Relaxed structures from a DFT study of these cases:
- MoO2Cl2 adsorbed on a full inhibitor layer of hexanethiol (bound by HexSH → C6H13* + S* + ½ H2; 2.6 per nm²) on bare Mo(110)
- the reaction MoO2Cl2 → MoOCl2* + O* at a full inhibitor layer of hexanethiol (bound by HexSH → C6H13* + S* + ½ H2; 2.6 per nm²) on bare Mo(110)
- the reaction MoO2Cl2 → MoO2Cl* + Cl* at a full inhibitor layer of hexanethiol (bound by HexSH → C6H13* + S* + ½ H2; 2.6 per nm²) on bare Mo(110)
- the reaction [S]* + MoO2Cl2 → Cl* + [S]MoO2Cl* at a full inhibitor layer of hexanethiol (bound by HexSH → C6H13* + S* + ½ H2; 2.6 per nm²) on bare Mo(110)
- MoO2Cl2 adsorbed on a full inhibitor layer of hexanethiol (bound by HexSH → C6H13* + S* + ½ H2; 2.6 per nm²), less one molecule per cell, on bare Mo(110)
- the reaction MoO2Cl2 → MoO2Cl* + Cl* at a full inhibitor layer of hexanethiol (bound by HexSH → C6H13* + S* + ½ H2; 2.6 per nm²), less one molecule per cell, on bare Mo(110)

They can include metastable forms and reference structures, such as a clean host or a free molecule. Learned potentials proposed many of the starting structures, and made any amorphous part.

A slab (C18Cl2H39Mo89O2S3), relaxed in r2SCAN+rVV10 with the first 44 atoms held:
153
Lattice="12.9631 0 0 -6.1003 11.8623 0 0 0 27.5" pbc="T T F"
Mo 6.482 0 6
Mo 9.15 0.539 6
Mo 11.819 1.078 6
Mo 1.525 1.618 6
Mo 4.194 2.157 6
Mo 6.863 2.696 6
Mo 9.532 3.235 6
Mo -0.762 3.774 6
Mo 1.906 4.314 6
Mo 4.575 4.853 6
Mo 7.244 5.392 6
Mo -3.05 5.931 6
Mo -0.381 6.47 6
Mo 2.288 7.01 6
Mo 4.957 7.549 6
Mo 7.625 8.088 6
Mo -2.669 8.627 6
Mo 0 9.166 6
Mo 2.669 9.706 6
Mo 5.338 10.245 6
Mo -4.957 10.784 6
Mo -2.288 11.323 6
Mo 0 0 8.223
Mo 2.669 0.539 8.223
Mo 5.338 1.078 8.223
Mo 8.007 1.618 8.223
Mo 10.676 2.157 8.223
Mo 0.381 2.696 8.223
Mo 3.05 3.235 8.223
Mo 5.719 3.774 8.223
Mo 8.388 4.314 8.223
Mo -1.906 4.853 8.223
Mo 0.763 5.392 8.223
Mo 3.431 5.931 8.223
Mo 6.1 6.47 8.223
Mo 8.769 7.01 8.223
Mo -1.525 7.549 8.223
Mo 1.144 8.088 8.223
Mo 3.813 8.627 8.223
Mo 6.482 9.166 8.223
Mo -3.813 9.706 8.223
Mo -1.144 10.245 8.223
Mo 1.525 10.784 8.223
Mo 4.194 11.323 8.223
Mo 9.181 0.536 10.45
Mo 11.841 1.101 10.447
Mo 6.858 2.732 10.443
Mo 4.582 4.849 10.384
Mo 4.961 7.543 10.445
Mo 7.603 8.104 10.415
Mo -0.02 9.182 10.408
Mo -4.971 10.786 10.449
Mo -2.303 11.316 10.44
Mo 6.452 0.006 10.457
Mo 1.53 1.625 10.469
Mo 4.206 2.157 10.46
Mo 9.528 3.231 10.49
Mo -0.742 3.733 10.489
Mo 1.907 4.311 10.482
Mo 7.251 5.408 10.475
Mo 9.913 5.918 10.459
Mo -0.38 6.456 10.462
Mo 2.279 7.02 10.455
Mo -2.66 8.624 10.452
Mo 2.658 9.707 10.497
Mo 5.323 10.226 10.484
Mo 2.739 0.517 12.588
Mo 5.323 1.01 12.631
Mo 7.947 1.626 12.595
Mo 3.086 3.285 12.612
Mo 5.701 3.736 12.642
Mo -1.87 4.83 12.615
Mo 3.541 5.908 12.558
Mo 6.114 6.447 12.562
Mo 8.754 7.041 12.616
Mo -1.501 7.561 12.59
Mo 1.044 8.055 12.576
Mo -3.904 9.689 12.557
Mo 4.231 11.407 12.595
Mo -6.072 11.835 12.59
Mo 0.448 2.675 12.705
Mo 0.826 5.385 12.7
Mo 3.771 8.605 12.726
Mo 6.463 9.161 12.676
Mo -1.135 10.271 12.717
Mo 1.507 10.741 12.656
Mo 10.637 2.14 12.813
Mo 8.433 4.436 12.762
O 6.401 2.259 13.911
S 2.35 7.013 14.313
C 1.549 3.706 14.418
S -2.67 6.321 14.351
H 5.791 8.674 14.439
H -1.486 9.407 14.431
C 7.457 10.193 14.409
S 3.135 10.308 14.389
C -1.8 11.683 14.464
H 3.232 0.148 14.62
H 2.654 3.625 14.649
H 0.233 1.958 14.703
O 8.116 4.137 14.727
H -4.445 9.984 14.694
H -5.688 11.262 14.69
Mo 8.478 2.387 14.831
H 1.318 4.739 14.757
H 4.913 0.569 14.991
H 6.185 6.482 15.08
C -1.627 10.329 15.146
C 6.528 9.265 15.151
C 0.785 2.75 15.307
Cl 10.733 2.207 15.367
H 8.118 7.868 15.569
H -2.572 10.012 15.596
H 2.419 1.439 15.713
H 0.058 8.206 15.668
H 5.771 9.835 15.7
H 0.409 10.667 15.706
H -0.006 3.29 15.827
H 5.761 4.22 16.028
C 7.153 8.163 16
C 6.249 6.941 16.091
C -0.486 10.223 16.147
C 1.65 1.969 16.286
H 5.223 7.247 16.334
H 0.065 0.529 16.531
Cl 7.697 1.052 16.57
C -0.192 8.789 16.565
H -0.725 6.087 16.73
H -2.229 8.077 16.701
H 7.739 5.572 16.796
H 2.187 2.683 16.918
H -3.993 11.11 16.918
C 5.804 4.648 17.034
H 7.354 8.563 17.001
H -0.739 10.838 17.019
C 0.858 0.98 17.139
C 6.718 5.867 17.057
H 0.713 8.784 17.183
H 4.785 4.918 17.324
C -1.318 8.082 17.311
C -0.949 6.642 17.646
H 6.156 3.865 17.708
C -4.379 11.733 17.736
H 0.342 1.522 17.939
H 3.597 0.952 17.975
H 6.756 6.288 18.069
H -1.761 6.122 18.157
H -1.557 8.635 18.227
H -0.064 6.604 18.286
H -5.012 11.077 18.342
C 2.887 0.378 18.575
H -2.665 11.414 19.029
H 2.534 1.027 19.381

A slab (C18Cl2H39Mo89O2S3), relaxed in r2SCAN+rVV10 with the first 44 atoms held:
153
Lattice="12.9631 0 0 -6.1003 11.8623 0 0 0 27.5" pbc="T T F"
Mo 6.482 0 6
Mo 9.15 0.539 6
Mo 11.819 1.078 6
Mo 1.525 1.618 6
Mo 4.194 2.157 6
Mo 6.863 2.696 6
Mo 9.532 3.235 6
Mo -0.762 3.774 6
Mo 1.906 4.314 6
Mo 4.575 4.853 6
Mo 7.244 5.392 6
Mo -3.05 5.931 6
Mo -0.381 6.47 6
Mo 2.288 7.01 6
Mo 4.957 7.549 6
Mo 7.625 8.088 6
Mo -2.669 8.627 6
Mo 0 9.166 6
Mo 2.669 9.706 6
Mo 5.338 10.245 6
Mo -4.957 10.784 6
Mo -2.288 11.323 6
Mo 0 0 8.223
Mo 2.669 0.539 8.223
Mo 5.338 1.078 8.223
Mo 8.007 1.618 8.223
Mo 10.676 2.157 8.223
Mo 0.381 2.696 8.223
Mo 3.05 3.235 8.223
Mo 5.719 3.774 8.223
Mo 8.388 4.314 8.223
Mo -1.906 4.853 8.223
Mo 0.763 5.392 8.223
Mo 3.431 5.931 8.223
Mo 6.1 6.47 8.223
Mo 8.769 7.01 8.223
Mo -1.525 7.549 8.223
Mo 1.144 8.088 8.223
Mo 3.813 8.627 8.223
Mo 6.482 9.166 8.223
Mo -3.813 9.706 8.223
Mo -1.144 10.245 8.223
Mo 1.525 10.784 8.223
Mo 4.194 11.323 8.223
Mo 11.839 1.1 10.447
Mo 6.858 2.732 10.445
Mo 4.582 4.849 10.385
Mo 4.962 7.542 10.446
Mo 7.603 8.105 10.418
Mo -0.019 9.184 10.406
Mo -4.972 10.786 10.449
Mo -2.303 11.317 10.439
Mo 6.453 0.007 10.458
Mo 9.182 0.535 10.451
Mo 1.528 1.624 10.468
Mo 4.206 2.157 10.461
Mo 9.528 3.231 10.491
Mo -0.743 3.733 10.49
Mo 1.906 4.311 10.481
Mo 7.251 5.407 10.473
Mo 9.913 5.918 10.458
Mo -0.38 6.455 10.461
Mo 2.281 7.019 10.455
Mo -2.66 8.624 10.451
Mo 2.66 9.707 10.498
Mo 5.325 10.223 10.486
Mo 2.738 0.517 12.586
Mo 5.323 1.009 12.63
Mo 7.948 1.625 12.597
Mo 3.086 3.285 12.609
Mo 5.7 3.734 12.645
Mo -1.871 4.831 12.618
Mo 3.544 5.908 12.559
Mo 6.12 6.443 12.56
Mo 8.761 7.037 12.615
Mo -1.499 7.565 12.586
Mo 1.044 8.061 12.571
Mo -3.905 9.692 12.557
Mo 4.23 11.405 12.599
Mo -6.076 11.834 12.589
Mo 0.447 2.675 12.703
Mo 0.828 5.385 12.699
Mo 3.777 8.603 12.728
Mo 6.469 9.156 12.681
Mo -1.136 10.271 12.714
Mo 1.51 10.741 12.66
Mo 10.636 2.143 12.818
Mo 8.432 4.433 12.756
O 6.401 2.26 13.911
S 2.325 7.005 14.305
C 1.55 3.703 14.416
S -2.654 6.33 14.353
H -1.476 9.409 14.432
C 7.454 10.21 14.403
S 3.142 10.301 14.394
H 5.88 8.599 14.475
C -1.801 11.682 14.461
H 3.23 0.144 14.618
H 2.657 3.619 14.64
H 0.242 1.953 14.717
O 8.114 4.15 14.73
H -4.435 10.046 14.675
H -5.728 11.27 14.69
Mo 8.479 2.401 14.832
H 1.326 4.736 14.758
H 4.909 0.571 14.988
H 6.558 6.429 15.056
C -1.619 10.331 15.145
C 6.585 9.238 15.169
C 0.793 2.748 15.314
Cl 10.734 2.215 15.368
H 8.324 8.043 15.551
H -2.561 10.009 15.601
H 2.438 1.45 15.717
H 4.564 5.064 15.735
H 0.09 8.228 15.653
H 5.816 9.771 15.735
H 0.415 10.693 15.69
H 0.004 3.289 15.837
C 7.335 8.196 15.997
C 6.635 6.847 16.084
C -0.471 10.238 16.139
H 4.593 7.544 16.153
C 1.669 1.979 16.291
H 0.096 0.529 16.557
Cl 7.701 1.066 16.573
H 7.28 6.134 16.608
C -0.152 8.808 16.554
C 4.629 5.477 16.748
H -0.658 6.098 16.714
C 5.251 6.867 16.712
H -2.178 8.074 16.724
H 2.208 2.701 16.914
H -3.951 11.129 16.942
H 7.497 8.604 17.002
H -0.724 10.85 17.013
C 0.89 0.992 17.157
H 3.62 5.498 17.165
H 0.762 8.814 17.157
H 5.236 4.789 17.343
C -1.256 8.085 17.317
C -0.865 6.647 17.637
H 5.32 7.276 17.727
C -4.336 11.756 17.757
H 3.636 0.988 17.974
H 0.374 1.537 17.956
H -1.658 6.117 18.167
H -1.484 8.631 18.24
H 0.037 6.616 18.254
H -4.959 11.1 18.373
C 2.932 0.417 18.584
H -2.612 11.46 19.043
H 2.58 1.072 19.386

A slab (C18Cl2H39Mo89O2S3), relaxed in r2SCAN+rVV10 with the first 44 atoms held:
153
Lattice="12.9631 0 0 -6.1003 11.8623 0 0 0 27.5" pbc="T T F"
Mo 6.482 0 6
Mo 9.15 0.539 6
Mo 11.819 1.078 6
Mo 1.525 1.618 6
Mo 4.194 2.157 6
Mo 6.863 2.696 6
Mo 9.532 3.235 6
Mo -0.762 3.774 6
Mo 1.906 4.314 6
Mo 4.575 4.853 6
Mo 7.244 5.392 6
Mo -3.05 5.931 6
Mo -0.381 6.47 6
Mo 2.288 7.01 6
Mo 4.957 7.549 6
Mo 7.625 8.088 6
Mo -2.669 8.627 6
Mo 0 9.166 6
Mo 2.669 9.706 6
Mo 5.338 10.245 6
Mo -4.957 10.784 6
Mo -2.288 11.323 6
Mo 0 0 8.223
Mo 2.669 0.539 8.223
Mo 5.338 1.078 8.223
Mo 8.007 1.618 8.223
Mo 10.676 2.157 8.223
Mo 0.381 2.696 8.223
Mo 3.05 3.235 8.223
Mo 5.719 3.774 8.223
Mo 8.388 4.314 8.223
Mo -1.906 4.853 8.223
Mo 0.763 5.392 8.223
Mo 3.431 5.931 8.223
Mo 6.1 6.47 8.223
Mo 8.769 7.01 8.223
Mo -1.525 7.549 8.223
Mo 1.144 8.088 8.223
Mo 3.813 8.627 8.223
Mo 6.482 9.166 8.223
Mo -3.813 9.706 8.223
Mo -1.144 10.245 8.223
Mo 1.525 10.784 8.223
Mo 4.194 11.323 8.223
Mo 11.838 1.099 10.44
Mo 4.212 2.174 10.436
Mo 6.854 2.732 10.445
Mo 4.581 4.854 10.386
Mo 4.965 7.537 10.446
Mo 7.605 8.109 10.419
Mo -2.669 8.621 10.442
Mo -0.02 9.206 10.443
Mo -4.972 10.782 10.445
Mo -2.298 11.322 10.449
Mo 6.459 0.008 10.471
Mo 9.17 0.528 10.452
Mo 1.54 1.622 10.468
Mo 9.527 3.234 10.495
Mo -0.737 3.732 10.482
Mo 1.907 4.315 10.477
Mo 7.254 5.406 10.471
Mo 9.913 5.918 10.452
Mo -0.38 6.459 10.458
Mo 2.276 7.02 10.452
Mo 2.669 9.701 10.503
Mo 5.324 10.227 10.485
Mo 2.713 0.557 12.543
Mo 7.982 1.65 12.599
Mo 3.096 3.28 12.601
Mo 5.721 3.74 12.634
Mo -1.855 4.827 12.604
Mo 3.55 5.91 12.564
Mo 6.119 6.452 12.563
Mo 8.751 7.054 12.591
Mo -1.5 7.543 12.597
Mo 1.056 8.032 12.563
Mo -3.85 9.757 12.586
Mo 4.231 11.408 12.591
Mo -6.082 11.836 12.582
Mo 5.3 0.999 12.668
Mo 0.446 2.67 12.697
Mo 0.83 5.37 12.706
Mo 3.759 8.613 12.716
Mo 6.488 9.155 12.666
Mo -1.155 10.215 12.691
Mo 1.499 10.789 12.736
Mo 10.646 2.151 12.81
Mo 8.439 4.457 12.779
O 6.42 2.266 13.892
S -2.724 6.27 14.329
S 2.298 6.973 14.318
C 1.596 3.625 14.416
C 7.478 10.211 14.384
S 3.239 10.278 14.407
H 5.901 8.603 14.46
H -1.501 9.373 14.549
C -0.285 11.246 14.455
H 2.708 3.575 14.625
H 0.239 1.895 14.667
O 8.096 4.135 14.739
H -4.406 10.077 14.679
H 0.796 11.241 14.736
H -5.729 11.271 14.661
H 5.483 0.382 14.804
Mo 8.509 2.396 14.838
H 1.336 4.636 14.79
H 6.559 6.432 15.045
C 6.608 9.24 15.151
C -1.002 10.161 15.236
C 0.897 2.596 15.28
H 2.385 1.036 15.384
Cl 10.777 2.314 15.362
H 8.338 8.035 15.524
H 0.869 9.196 15.618
H 4.573 5.071 15.743
H 5.841 9.775 15.719
H -0.678 7.364 15.795
H -1.863 10.575 15.768
H 0.187 3.096 15.941
C 7.354 8.195 15.978
C 1.817 1.682 16.077
C 6.648 6.85 16.072
H 4.606 7.546 16.166
C -0.065 9.379 16.157
H 0.249 0.288 16.573
Cl 7.806 1.016 16.588
H 2.562 2.3 16.589
H 7.298 6.135 16.587
C 5.271 6.87 16.717
C -0.609 8.045 16.651
H -2.702 8.55 16.66
C 4.655 5.478 16.757
H 7.529 8.604 16.981
H 0.194 10.043 16.989
C 1.047 0.838 17.086
H 3.653 5.492 17.193
H -3.722 11.006 17.192
H 5.275 4.79 17.337
H 0.128 7.603 17.332
C -1.964 8.118 17.346
H -2.316 7.101 17.547
H 5.353 7.278 17.731
H 0.538 1.513 17.785
C -4.18 11.731 17.877
H 3.784 0.991 18.06
H -1.596 9.944 18.463
H -4.823 11.149 18.545
C -1.93 8.92 18.639
C 3.002 0.569 18.694
H -2.916 8.972 19.107
H 2.572 1.387 19.279
H -1.241 8.47 19.358
H -2.619 11.744 19.39

A slab (C18H39Mo88S3), relaxed in r2SCAN+rVV10 with the first 44 atoms held:
148
Lattice="12.9631 0 0 -6.1003 11.8623 0 0 0 27.5" pbc="T T F"
Mo 6.482 0 6
Mo 9.15 0.539 6
Mo 11.819 1.078 6
Mo 1.525 1.618 6
Mo 4.194 2.157 6
Mo 6.863 2.696 6
Mo 9.532 3.235 6
Mo -0.762 3.774 6
Mo 1.906 4.314 6
Mo 4.575 4.853 6
Mo 7.244 5.392 6
Mo -3.05 5.931 6
Mo -0.381 6.47 6
Mo 2.288 7.01 6
Mo 4.957 7.549 6
Mo 7.625 8.088 6
Mo -2.669 8.627 6
Mo 0 9.166 6
Mo 2.669 9.706 6
Mo 5.338 10.245 6
Mo -4.957 10.784 6
Mo -2.288 11.323 6
Mo 0 0 8.223
Mo 2.669 0.539 8.223
Mo 5.338 1.078 8.223
Mo 8.007 1.618 8.223
Mo 10.676 2.157 8.223
Mo 0.381 2.696 8.223
Mo 3.05 3.235 8.223
Mo 5.719 3.774 8.223
Mo 8.388 4.314 8.223
Mo -1.906 4.853 8.223
Mo 0.763 5.392 8.223
Mo 3.431 5.931 8.223
Mo 6.1 6.47 8.223
Mo 8.769 7.01 8.223
Mo -1.525 7.549 8.223
Mo 1.144 8.088 8.223
Mo 3.813 8.627 8.223
Mo 6.482 9.166 8.223
Mo -3.813 9.706 8.223
Mo -1.144 10.245 8.223
Mo 1.525 10.784 8.223
Mo 4.194 11.323 8.223
Mo 11.829 1.097 10.429
Mo 4.205 2.173 10.437
Mo -0.713 3.768 10.441
Mo 4.6 4.825 10.418
Mo 4.96 7.533 10.445
Mo 7.604 8.112 10.419
Mo -4.967 10.783 10.448
Mo 9.133 0.523 10.467
Mo 1.54 1.623 10.465
Mo 6.883 2.696 10.47
Mo 9.547 3.253 10.464
Mo 1.911 4.319 10.483
Mo 7.258 5.395 10.471
Mo -3.048 5.925 10.459
Mo -0.39 6.476 10.472
Mo 2.278 7.011 10.452
Mo -2.666 8.628 10.464
Mo -0.031 9.2 10.453
Mo 2.669 9.696 10.512
Mo 5.319 10.228 10.486
Mo -2.294 11.332 10.465
Mo 0.362 11.857 10.457
Mo 2.7 0.568 12.545
Mo 5.367 1.079 12.61
Mo 8.058 1.699 12.571
Mo 10.688 2.16 12.567
Mo 3.064 3.253 12.639
Mo 5.729 3.771 12.578
Mo -1.821 4.805 12.608
Mo 3.521 5.923 12.577
Mo 6.093 6.462 12.573
Mo 8.722 7.05 12.581
Mo -1.534 7.521 12.632
Mo 1.029 8.047 12.576
Mo -3.851 9.751 12.592
Mo 4.238 11.429 12.611
Mo -6.067 11.833 12.595
Mo 0.402 2.676 12.693
Mo 8.407 4.328 12.68
Mo 0.81 5.379 12.713
Mo 3.733 8.625 12.723
Mo 6.474 9.146 12.665
Mo -1.144 10.245 12.718
Mo 1.486 10.811 12.725
S 9.849 5.846 14.325
S 2.284 6.999 14.333
C 7.474 10.184 14.388
S 3.209 10.312 14.414
C -0.263 11.397 14.439
C 1.414 3.651 14.456
H 5.852 8.618 14.453
H -1.639 9.62 14.549
H -0.117 2.016 14.566
H 5.521 0.584 14.699
H 2.492 3.479 14.731
H -4.416 10.018 14.685
H -5.705 11.248 14.666
H 1.222 4.687 14.803
H 0.802 11.349 14.759
C 6.571 9.237 15.148
C 0.523 2.703 15.238
H 6.307 6.426 15.175
C -1.061 10.376 15.226
H 8.214 7.912 15.489
H 1.937 1.126 15.581
H -0.928 7.556 15.583
H 0.739 9.29 15.639
H 5.816 9.795 15.709
H -0.247 3.272 15.769
H -1.895 10.852 15.752
C 7.272 8.17 15.982
H 4.266 5.243 16.058
C -0.213 9.494 16.14
C 1.255 1.753 16.176
C 6.461 6.896 16.168
H 4.479 7.743 16.238
H 12.543 0.407 16.306
H -2.925 8.778 16.39
C -0.869 8.165 16.497
H 7.062 6.168 16.725
H 1.887 2.349 16.842
C 5.107 7.075 16.839
C 0.303 0.879 16.984
C 4.389 5.744 17.023
H 7.527 8.603 16.958
H 0.027 10.071 17.04
C -2.26 8.284 17.107
H -4.52 11.015 17.144
H -2.675 7.28 17.241
H -0.209 7.617 17.178
H 3.396 5.879 17.457
H -0.29 1.519 17.649
H 4.96 5.078 17.674
H 5.245 7.568 17.809
C -5.093 11.671 17.813
H -1.969 10.075 18.313
H 7.115 11.037 18.289
H 2.781 0.909 18.439
C -2.29 9.037 18.43
C 1.931 0.385 18.88
H -3.297 9.054 18.853
H -1.628 8.568 19.163
H 1.395 1.098 19.512
H -3.77 11.464 19.525

A slab (C18Cl2H39Mo89O2S3), relaxed in r2SCAN+rVV10 with the first 44 atoms held:
153
Lattice="12.9631 0 0 -6.1003 11.8623 0 0 0 27.5" pbc="T T F"
Mo 6.482 0 6
Mo 9.15 0.539 6
Mo 11.819 1.078 6
Mo 1.525 1.618 6
Mo 4.194 2.157 6
Mo 6.863 2.696 6
Mo 9.532 3.235 6
Mo -0.762 3.774 6
Mo 1.906 4.314 6
Mo 4.575 4.853 6
Mo 7.244 5.392 6
Mo -3.05 5.931 6
Mo -0.381 6.47 6
Mo 2.288 7.01 6
Mo 4.957 7.549 6
Mo 7.625 8.088 6
Mo -2.669 8.627 6
Mo 0 9.166 6
Mo 2.669 9.706 6
Mo 5.338 10.245 6
Mo -4.957 10.784 6
Mo -2.288 11.323 6
Mo 0 0 8.223
Mo 2.669 0.539 8.223
Mo 5.338 1.078 8.223
Mo 8.007 1.618 8.223
Mo 10.676 2.157 8.223
Mo 0.381 2.696 8.223
Mo 3.05 3.235 8.223
Mo 5.719 3.774 8.223
Mo 8.388 4.314 8.223
Mo -1.906 4.853 8.223
Mo 0.763 5.392 8.223
Mo 3.431 5.931 8.223
Mo 6.1 6.47 8.223
Mo 8.769 7.01 8.223
Mo -1.525 7.549 8.223
Mo 1.144 8.088 8.223
Mo 3.813 8.627 8.223
Mo 6.482 9.166 8.223
Mo -3.813 9.706 8.223
Mo -1.144 10.245 8.223
Mo 1.525 10.784 8.223
Mo 4.194 11.323 8.223
Mo 1.532 1.627 10.44
Mo 9.558 3.264 10.444
Mo -0.721 3.761 10.435
Mo 4.593 4.832 10.388
Mo 4.959 7.544 10.435
Mo 7.602 8.106 10.409
Mo -0.029 9.184 10.443
Mo -2.298 11.328 10.444
Mo 9.163 0.503 10.458
Mo 11.825 1.088 10.454
Mo 4.217 2.169 10.473
Mo 6.883 2.701 10.472
Mo 1.909 4.309 10.475
Mo 7.24 5.377 10.482
Mo 9.908 5.928 10.451
Mo -0.39 6.465 10.476
Mo 2.276 7.014 10.452
Mo -2.668 8.628 10.462
Mo 2.656 9.71 10.53
Mo 5.316 10.217 10.496
Mo -4.977 10.783 10.455
Mo 0.359 11.857 10.475
Mo 8.071 1.69 12.531
Mo 3.491 5.926 12.523
Mo 2.757 0.524 12.575
Mo 5.37 1.009 12.642
Mo 10.742 2.216 12.596
Mo 3.039 3.259 12.604
Mo -1.846 4.79 12.616
Mo 6.095 6.468 12.557
Mo 8.708 7.025 12.595
Mo -1.564 7.519 12.629
Mo 0.984 8.081 12.6
Mo -3.906 9.669 12.572
Mo -6.027 11.817 12.567
Mo 0.454 2.669 12.687
Mo 5.691 3.804 12.73
Mo 8.397 4.331 12.742
Mo 0.807 5.385 12.7
Mo 3.727 8.61 12.712
Mo 6.443 9.136 12.683
Mo -1.206 10.21 12.729
Mo 1.454 10.773 12.738
Mo 4.207 11.392 12.7
O 7.042 0.844 14.119
S -2.966 6 14.336
S 2.273 6.958 14.299
S 3.07 10.154 14.413
C 7.469 10.188 14.392
C -1.877 11.737 14.426
C 1.418 3.684 14.457
H 5.853 8.616 14.485
H -1.438 9.487 14.532
H 3.146 0.182 14.587
H 0.07 1.923 14.59
Mo 7.13 2.721 14.722
O 5.485 3.497 14.73
H 2.496 3.583 14.745
H -4.428 9.99 14.675
H -5.677 11.255 14.674
Cl 10.54 1.098 14.767
H 1.169 4.718 14.781
H 4.8 0.671 14.924
H 6.329 6.448 15.227
C 6.565 9.255 15.166
C -1.649 10.434 15.185
C 0.564 2.717 15.253
H 8.226 7.956 15.561
H -2.587 10.098 15.637
H -0.293 3.233 15.695
H 0.423 8.614 15.7
H 5.807 9.823 15.714
H 2.158 1.396 15.767
H 0.309 11.034 15.839
C 7.268 8.209 16.029
H 4.248 5.283 16.099
C 6.457 6.933 16.216
H 4.474 7.788 16.217
C -0.532 10.452 16.226
C 1.352 1.926 16.29
H -1.948 8.037 16.326
H -0.217 0.455 16.431
Cl 8.457 3.55 16.391
H -0.189 6.289 16.38
C -0.054 9.049 16.588
H 7.04 6.215 16.801
C 5.086 7.131 16.847
H 1.845 2.641 16.956
C 4.355 5.811 17.05
H 7.494 8.66 17.002
H -4.261 11.107 16.994
C 0.515 0.932 17.091
C -1.145 8.098 17.07
H -0.91 10.976 17.113
C -0.609 6.692 17.307
H 0.734 9.121 17.344
H 3.358 5.966 17.467
H -1.397 6.012 17.637
H 4.913 5.155 17.724
H -0.074 1.473 17.84
H 5.204 7.65 17.807
C -4.744 11.716 17.77
H -1.603 8.491 17.986
H 0.184 6.691 18.06
H 3.16 1.003 18.18
H -5.407 11.039 18.318
C 2.42 0.402 18.714
H -3.146 11.458 19.219
H 1.971 1.037 19.482
